Relaxed crystal structures

Ni2FeTi3(PO4)6 (R3), relaxed in r2SCAN+U:
{"group": "R3", "cell": {"a": 8.585, "c": 20.323}, "sites": [["Ni", "3a", 0, 0, 0.0002], ["Ni", "3a", 0, 0, 0.4978], ["Fe", "3a", 0, 0, 0.1402], ["Ti", "3a", 0, 0, 0.3507], ["Ti", "3a", 0, 0, 0.642], ["Ti", "3a", 0, 0, 0.8547], ["P", "9b", 0.0352, 0.3672, 0.9115], ["P", "9b", 0.0406, 0.6712, 0.4137], ["O", "9b", 0.0008, 0.8093, 0.8089], ["O", "9b", 0.0058, 0.1925, 0.3054], ["O", "9b", 0.0172, 0.1798, 0.9233], ["O", "9b", 0.0184, 0.8384, 0.4222], ["O", "9b", 0.1244, 0.4539, 0.8486], ["O", "9b", 0.1636, 0.6978, 0.3549], ["O", "9b", 0.1629, 0.6912, 0.7342], ["O", "9b", 0.1631, 0.4925, 0.2418]]}

MgNiP4O12 (C2/c), relaxed in r2SCAN+U:
{"group": "C2/c", "cell": {"a": 11.687, "b": 8.248, "c": 9.934, "beta": 118.73}, "sites": [["Mg", "4e", 0, 0.554, 0.25], ["Ni", "4c", 0.25, 0.25, 0], ["P", "8f", 0.0093, 0.2382, 0.4774], ["P", "8f", 0.197, 0.0091, 0.6973], ["O", "8f", 0.0293, 0.3811, 0.4035], ["O", "8f", 0.049, 0.2581, 0.9169], ["O", "8f", 0.0745, 0.1064, 0.1507], ["O", "8f", 0.1458, 0.1469, 0.5682], ["O", "8f", 0.2009, 0.4175, 0.8233], ["O", "8f", 0.2341, 0.076, 0.8499]]}

MgZnNiTi3O9 (P3), relaxed in r2SCAN+U:
{"group": "P3", "cell": {"a": 5.058, "c": 13.861}, "sites": [["Mg", "1a", 0, 0, 0], ["Mg", "1b", "1/3", "2/3", 0.3322], ["Zn", "1a", 0, 0, 0.7125], ["Zn", "1c", "2/3", "1/3", 0.6578], ["Ni", "1b", "1/3", "2/3", 0.0379], ["Ni", "1c", "2/3", "1/3", 0.3705], ["Ti", "1a", 0, 0, 0.2089], ["Ti", "1a", 0, 0, 0.4971], ["Ti", "1b", "1/3", "2/3", 0.5406], ["Ti", "1b", "1/3", "2/3", 0.8325], ["Ti", "1c", "2/3", "1/3", 0.1638], ["Ti", "1c", "2/3", "1/3", 0.8743], ["O", "3d", 0.0175, 0.6473, 0.9338], ["O", "3d", 0.0201, 0.7049, 0.5988], ["O", "3d", 0.0357, 0.3522, 0.4397], ["O", "3d", 0.3141, 0.0166, 0.1071], ["O", "3d", 0.3518, 0.3141, 0.2665], ["O", "3d", 0.3705, 0.0176, 0.7746]]}

NiSO4 (Pnma), relaxed in r2SCAN+U:
{"group": "Pnma", "cell": {"a": 8.58, "b": 6.508, "c": 4.735}, "sites": [["Ni", "4a", 0, 0, 0], ["S", "4c", 0.1782, 0.25, 0.4775], ["O", "4c", 0.1262, 0.25, 0.7787], ["O", "4c", 0.3537, 0.25, 0.4557], ["O", "8d", 0.1245, 0.0614, 0.3421]]}
